Relaxed surfaces of Pd6In2B (Fm-3m)

Miller indices refer to the conventional cell with roughly a = 8.2 Å. A slab's termination, or an adsorbate's site, needn't be the most stable one. Unless it was free, the lattice is the bulk crystal's, which may come from another functional.

A (111) slab with CO added as an adsorbate (B6CIn12OPd36), relaxed in RPBE with the first 27 atoms held:
56
Lattice="0 10.1851 0 -8.8206 5.0926 0 0 0 21.5757" pbc="T T F"
In -2.94 1.698 5.814
In -5.88 6.79 5.814
In 0 6.79 5.814
Pd 0 1.731 5.959
Pd -7.321 4.227 5.959
Pd -4.44 4.227 5.959
Pd -1.441 4.227 5.959
Pd -2.94 6.824 5.959
Pd -7.38 9.319 5.959
Pd -4.381 9.319 5.959
Pd -1.5 9.319 5.959
Pd -5.88 11.917 5.959
B 0 0 7.111
B -2.94 5.093 7.111
B -5.88 10.185 7.111
In -5.88 3.395 8.319
In 0 3.395 8.319
In -2.94 8.488 8.319
Pd -1.488 0.859 8.37
Pd -2.94 3.375 8.37
Pd -7.333 5.951 8.37
Pd -4.428 5.951 8.37
Pd -1.453 5.951 8.37
Pd -5.88 8.467 8.37
Pd 0 8.467 8.37
Pd -7.368 11.044 8.37
Pd -4.393 11.044 8.37
Pd -1.467 2.52 10.725
In -8.817 5.09 10.688
Pd -5.895 5.106 10.724
Pd -7.339 7.608 10.728
Pd -4.416 7.632 10.694
Pd -1.444 7.642 10.721
Pd -8.814 10.194 10.695
Pd -2.914 10.199 10.728
Pd -7.373 12.742 10.727
Pd -4.396 12.722 10.691
In -2.934 5.089 10.76
In -5.875 10.182 10.762
B -5.851 3.378 11.974
B -8.812 8.513 11.976
B -2.958 8.468 11.977
Pd -0.007 1.609 13.139
Pd -1.516 4.207 13.138
Pd -7.407 4.299 13.14
Pd -4.399 4.302 13.128
Pd -2.878 6.75 13.132
Pd -7.286 9.298 13.136
Pd -4.399 9.398 13.139
Pd -1.381 9.355 13.133
Pd -5.932 11.845 13.129
In -5.782 6.841 13.237
In -8.812 11.775 13.234
In -3.024 11.928 13.232
C -8.808 5.093 14.61
O -0.003 10.186 15.787
